Relaxed structures from a DFT study of these cases:
- Si3H8 adsorbed on amorphous Al2O3 with 7.2 OH per nm²
- the reaction O-H* + Si3H8 → O-SiH(SiH3)2* + H2 on amorphous Al2O3 with 7.2 OH per nm²
- the reaction O-H* + Si3H8 → O-SiH2(SiH3)* + SiH4 on amorphous Al2O3 with 7.2 OH per nm²
- the reaction Si3H8 → SiH(SiH3)2* + H* on amorphous Al2O3 with 7.2 OH per nm²

They can include metastable forms and reference structures, such as a clean host or a free molecule. Learned potentials proposed many of the starting structures, and made any amorphous part.

A slab (Al36H20O61Si3), relaxed in r2SCAN+rVV10 with the first 52 atoms held:
120
Lattice="10.3634 0 0 -0.0736 10.699 0 0 0 32.5" pbc="T T F"
H 0.559 4.656 6
H 9.607 0.713 6.198
H 5.632 10.403 6.731
O 0.467 5.129 6.828
O 9.748 10.666 6.761
H 9.216 6.821 7.071
O 5.081 10.394 7.52
H 5.85 3.325 7.611
H 1.074 0.032 7.696
O 8.667 6.339 7.703
O 9.895 2.857 7.856
O 7.309 9.059 7.923
O 7.394 1.112 8.008
O 5.21 2.731 8.013
O 2.407 3.369 8.13
Al 9.449 4.684 8.081
Al 1.776 5.05 8.104
O 2.843 6.349 8.106
Al 8.641 10.293 8.097
O 1.708 0.529 8.281
Al 1.059 2.227 8.485
Al 5.694 1.061 8.626
O 7.882 4.029 8.639
O 9.609 8.793 8.656
Al 8.473 2.212 8.85
Al 5.698 9.097 8.78
Al 8.071 7.672 8.858
O 3.776 9.044 9.201
Al 3.864 3.176 9.336
O 0.419 4.942 9.326
O 9.387 0.712 9.424
Al 3.141 7.388 9.432
O 4.031 1.361 9.509
O 6.329 7.542 9.528
Al 2.936 10.63 9.5
O 5.972 10.427 9.972
Al 6.879 4.149 10.114
O 0.801 2.328 10.245
O 5.134 4.168 10.174
Al 10.305 8.272 10.16
O 1.593 7.613 10.329
O 9.011 7.104 10.36
O 7.605 2.534 10.503
O 2.728 4.054 10.619
Al 0.226 0.58 10.739
O 4.096 6.629 10.674
Al 0.954 4.024 10.782
O 1.936 10.629 10.955
O 7.274 5.504 11.122
Al 5.875 6.843 11.183
O 9.971 9.604 11.252
Al 4.009 4.947 11.604
Al 5.889 10.111 11.642
Al 8.893 5.94 11.699
O 10.063 4.558 11.957
Al 8.005 1.813 12.09
Al 1.978 7.268 12.09
O 9.742 1.342 12.19
O 6.38 8.444 12.204
O 4.393 10.524 12.501
O 6.895 0.529 12.592
O 2.474 5.651 12.575
O 5.228 5.969 12.622
O 0.254 7.418 12.657
Al 2.556 10.393 12.691
O 4.491 3.563 12.76
Al 10.097 9.121 12.899
O 7.584 3.125 13.147
O 2.71 8.536 13.081
O 2.306 1.427 13.312
O 8.618 5.94 13.509
O 0.867 10.236 13.543
Al 0.4 1.229 13.681
Al 3.489 2.58 13.83
Al 5.984 3.326 13.765
Al 9.718 4.386 13.808
Al 7.069 8.502 13.893
Al 5.369 0.224 14.047
O 8.822 8.614 13.982
O 0.339 2.938 14.319
Al 2.275 5.362 14.321
Al 5.106 6.149 14.326
O 5.065 1.902 14.487
Al 9.932 7.058 14.482
H 1.29 3.263 14.642
O 0.559 5.547 14.553
O 9.366 0.983 14.839
O 2.635 3.742 14.805
O 6.486 7.126 14.793
O 6.653 9.986 14.829
O 6.013 4.703 14.902
O 3.474 6.587 14.888
O 3.916 9.98 14.9
Al 7.609 5.583 15.033
Al 2.82 8.352 14.965
O 0.929 8.065 15.22
O 8.651 4.112 15.286
Al 8.103 10.667 15.641
Al 9.173 2.515 15.843
O 8.807 6.682 15.939
H 0.622 8.695 15.887
H 3.908 10.068 15.872
O 7.647 1.556 16.394
O 3.023 8.691 16.691
O 8.88 9.61 16.78
H 7.119 1.726 17.174
O 10.135 2.48 17.265
H 0.577 2.986 17.356
H 2.714 8.08 17.359
H 1.425 5.252 17.5
H 9.352 10.093 17.465
Si 8.821 6.5 17.595
H 8.032 5.238 17.797
H 6.481 8.651 18.078
Si 0.61 6.089 18.423
H 1.341 7.367 18.648
Si 7.631 8.092 18.834
H 8.46 9.171 19.425
H 0.497 5.402 19.734
H 7.074 7.319 19.985

A slab (Al36H20O61Si3), relaxed in r2SCAN+rVV10 with the first 52 atoms held:
120
Lattice="10.3634 0 0 -0.0736 10.699 0 0 0 32.5" pbc="T T F"
H 0.559 4.656 6
H 9.607 0.713 6.198
H 5.632 10.403 6.731
O 0.467 5.129 6.828
O 9.748 10.666 6.761
H 9.216 6.821 7.071
O 5.081 10.394 7.52
H 5.85 3.325 7.611
H 1.074 0.032 7.696
O 8.667 6.339 7.703
O 9.895 2.857 7.856
O 7.309 9.059 7.923
O 7.394 1.112 8.008
O 5.21 2.731 8.013
O 2.407 3.369 8.13
Al 9.449 4.684 8.081
Al 1.776 5.05 8.104
O 2.843 6.349 8.106
Al 8.641 10.293 8.097
O 1.708 0.529 8.281
Al 1.059 2.227 8.485
Al 5.694 1.061 8.626
O 7.882 4.029 8.639
O 9.609 8.793 8.656
Al 8.473 2.212 8.85
Al 5.698 9.097 8.78
Al 8.071 7.672 8.858
O 3.776 9.044 9.201
Al 3.864 3.176 9.336
O 0.419 4.942 9.326
O 9.387 0.712 9.424
Al 3.141 7.388 9.432
O 4.031 1.361 9.509
O 6.329 7.542 9.528
Al 2.936 10.63 9.5
O 5.972 10.427 9.972
Al 6.879 4.149 10.114
O 0.801 2.328 10.245
O 5.134 4.168 10.174
Al 10.305 8.272 10.16
O 1.593 7.613 10.329
O 9.011 7.104 10.36
O 7.605 2.534 10.503
O 2.728 4.054 10.619
Al 0.226 0.58 10.739
O 4.096 6.629 10.674
Al 0.954 4.024 10.782
O 1.936 10.629 10.955
O 7.274 5.504 11.122
Al 5.875 6.843 11.183
O 9.971 9.604 11.252
Al 4.009 4.947 11.604
Al 5.888 10.112 11.642
Al 8.894 5.939 11.7
O 10.065 4.559 11.96
Al 8.005 1.814 12.09
Al 1.977 7.268 12.09
O 9.742 1.343 12.189
O 6.38 8.444 12.2
O 4.392 10.524 12.499
O 6.894 0.531 12.59
O 2.472 5.65 12.574
O 5.228 5.968 12.621
O 0.254 7.419 12.66
Al 2.555 10.394 12.692
O 4.49 3.564 12.76
Al 10.097 9.122 12.899
O 7.582 3.126 13.147
O 2.711 8.536 13.081
O 2.305 1.429 13.31
O 8.622 5.939 13.512
O 0.866 10.238 13.542
Al 0.399 1.231 13.681
Al 3.488 2.581 13.831
Al 5.983 3.326 13.765
Al 9.722 4.387 13.814
Al 7.067 8.501 13.888
Al 5.366 0.226 14.045
O 8.821 8.618 13.982
O 0.341 2.94 14.318
Al 2.275 5.361 14.32
Al 5.106 6.147 14.325
O 5.064 1.903 14.486
Al 9.933 7.062 14.49
H 1.289 3.263 14.645
O 0.56 5.55 14.562
O 9.363 0.985 14.837
O 2.637 3.744 14.808
O 6.485 7.125 14.788
O 6.649 9.985 14.821
O 6.014 4.703 14.904
O 3.474 6.585 14.885
O 3.907 9.989 14.898
Al 7.611 5.58 15.03
Al 2.825 8.351 14.963
O 0.93 8.076 15.221
O 8.65 4.11 15.292
Al 8.101 10.662 15.632
Al 9.164 2.511 15.851
O 8.796 6.686 15.941
H 0.623 8.714 15.882
H 3.906 10.071 15.87
O 7.638 1.543 16.394
O 3.05 8.675 16.688
O 8.876 9.591 16.764
H 7.119 1.705 17.182
O 10.129 2.449 17.267
H 2.793 8.034 17.349
H 0.508 3.032 17.418
H 6.198 8.734 17.453
H 9.32 10.055 17.481
Si 8.716 6.718 17.607
H 8.282 5.325 17.954
H 1.495 6.21 18.021
Si 7.085 8.158 18.494
H 0.844 8.439 18.65
Si 0.415 7.016 18.656
H 7.702 9.244 19.299
H 6.231 7.37 19.429
H 0.262 6.58 20.068

A slab (Al36H22O61Si3), relaxed in r2SCAN+rVV10 with the first 52 atoms held:
122
Lattice="10.3634 0 0 -0.0736 10.699 0 0 0 32.5" pbc="T T F"
H 0.559 4.656 6
H 9.607 0.713 6.198
H 5.632 10.403 6.731
O 0.467 5.129 6.828
O 9.748 10.666 6.761
H 9.216 6.821 7.071
O 5.081 10.394 7.52
H 5.85 3.325 7.611
H 1.074 0.032 7.696
O 8.667 6.339 7.703
O 9.895 2.857 7.856
O 7.309 9.059 7.923
O 7.394 1.112 8.008
O 5.21 2.731 8.013
O 2.407 3.369 8.13
Al 9.449 4.684 8.081
Al 1.776 5.05 8.104
O 2.843 6.349 8.106
Al 8.641 10.293 8.097
O 1.708 0.529 8.281
Al 1.059 2.227 8.485
Al 5.694 1.061 8.626
O 7.882 4.029 8.639
O 9.609 8.793 8.656
Al 8.473 2.212 8.85
Al 5.698 9.097 8.78
Al 8.071 7.672 8.858
O 3.776 9.044 9.201
Al 3.864 3.176 9.336
O 0.419 4.942 9.326
O 9.387 0.712 9.424
Al 3.141 7.388 9.432
O 4.031 1.361 9.509
O 6.329 7.542 9.528
Al 2.936 10.63 9.5
O 5.972 10.427 9.972
Al 6.879 4.149 10.114
O 0.801 2.328 10.245
O 5.134 4.168 10.174
Al 10.305 8.272 10.16
O 1.593 7.613 10.329
O 9.011 7.104 10.36
O 7.605 2.534 10.503
O 2.728 4.054 10.619
Al 0.226 0.58 10.739
O 4.096 6.629 10.674
Al 0.954 4.024 10.782
O 1.936 10.629 10.955
O 7.274 5.504 11.122
Al 5.875 6.843 11.183
O 9.971 9.604 11.252
Al 4.009 4.947 11.604
Al 8.884 5.934 11.695
Al 5.938 10.134 11.657
O 10.056 4.559 11.957
Al 8.049 1.808 12.071
Al 1.976 7.264 12.082
O 9.782 1.359 12.193
O 6.361 8.422 12.18
O 7.092 0.443 12.513
O 4.43 10.529 12.527
O 2.454 5.64 12.562
O 5.229 5.962 12.62
O 0.259 7.448 12.697
Al 2.56 10.385 12.733
O 4.501 3.568 12.774
Al 10.054 9.148 12.9
O 2.749 8.502 13.067
O 7.61 3.086 13.19
O 2.274 1.454 13.275
O 8.611 5.934 13.511
O 0.866 10.217 13.536
Al 0.401 1.205 13.684
Al 3.454 2.601 13.809
Al 5.993 3.302 13.785
Al 9.687 4.384 13.806
Al 7.021 8.513 13.852
O 8.779 8.645 13.99
Al 5.132 0.186 14.17
O 0.278 2.914 14.328
Al 2.255 5.349 14.304
Al 5.115 6.127 14.322
O 5.014 1.901 14.505
Al 9.953 7.061 14.472
O 0.542 5.534 14.551
H 1.231 3.246 14.662
O 2.579 3.727 14.797
O 6.48 7.136 14.798
O 6.47 9.975 14.773
O 3.465 10.181 14.803
O 9.365 0.897 14.875
O 6.037 4.698 14.912
O 3.474 6.546 14.87
Al 2.815 8.331 14.937
Al 7.625 5.614 15.071
O 0.973 8.062 15.243
O 8.663 4.143 15.345
H 3.006 10.643 15.544
Al 7.965 10.655 15.595
Al 9.155 2.488 15.771
O 8.835 6.729 15.949
H 0.781 8.474 16.094
O 7.586 1.594 16.297
H 8.482 7.539 16.343
O 3.237 8.55 16.646
H 8.38 9.571 16.691
O 1.892 0.526 16.765
H 1.191 1.233 16.796
H 6.926 1.808 16.958
H 5.217 0.068 17.091
O 10.3 2.368 17.091
H 3.214 7.766 17.196
H 0.275 3.176 17.482
Si 2.296 0.035 18.313
Si 4.549 10.491 18.429
H 1.538 9.462 18.683
H 5.005 9.166 18.911
H 5.218 0.82 19.337
H 1.959 3.031 19.365
Si 1.599 1.669 19.853
H 0.142 1.648 20.138
H 2.324 1.453 21.135
